Relaxed crystal structures

Co2Sn3Te3 (R-3), relaxed in r2SCAN:
{"group": "R-3", "cell": {"a": 12.929, "c": 15.805}, "sites": [["Co", "6c", 0, 0, 0.2478], ["Co", "18f", 0.0007, 0.4986, 0.7538], ["Sn", "18f", 0.0047, 0.1636, 0.661], ["Sn", "18f", 0.0508, 0.2686, 0.9483], ["Te", "18f", 0.0115, 0.8376, 0.8341], ["Te", "18f", 0.0558, 0.4504, 0.1049]]}

K3SnTe3 (C2/m), relaxed in r2SCAN:
{"group": "C2/m", "cell": {"a": 9.927, "b": 14.1, "c": 9.998, "beta": 124.75}, "sites": [["K", "4e", 0.25, 0.25, 0], ["K", "4h", 0, 0.154, 0.5], ["K", "4i", 0.5219, 0, 0.3212], ["Sn", "4i", 0.0368, 0, 0.1584], ["Te", "4i", 0.7444, 0, 0.1319], ["Te", "8j", 0.2134, 0.1602, 0.3164]]}

Na4SnTe4 (P-421c), relaxed in r2SCAN:
{"group": "P-42_1c", "cell": {"a": 8.786, "c": 7.886}, "sites": [["Na", "8e", 0.4052, 0.1952, 0.973], ["Sn", "2a", 0, 0, 0], ["Te", "8e", 0.0981, 0.2441, 0.1934]]}

K2SnTe3 (C2/m), relaxed in r2SCAN:
{"group": "C2/m", "cell": {"a": 11.506, "b": 8.788, "c": 10.775, "beta": 84.14}, "sites": [["K", "4i", 0.1578, 0, 0.4126], ["K", "4i", 0.6193, 0, 0.2234], ["Sn", "4i", 0.9412, 0, 0.1662], ["Te", "4i", 0.1724, 0, 0.0534], ["Te", "8j", 0.8953, 0.2442, 0.3168]]}

K2SnTe3 (Cmce), relaxed in r2SCAN:
{"group": "Cmce", "cell": {"a": 23.27, "b": 8.73, "c": 8.769}, "sites": [["K", "8d", 0.0778, 0, 0], ["K", "8d", 0.234, 0, 0], ["Sn", "8d", 0.4156, 0, 0], ["Te", "8f", 0, 0.1667, 0.3331], ["Te", "16g", 0.1498, 0.1848, 0.6846]]}
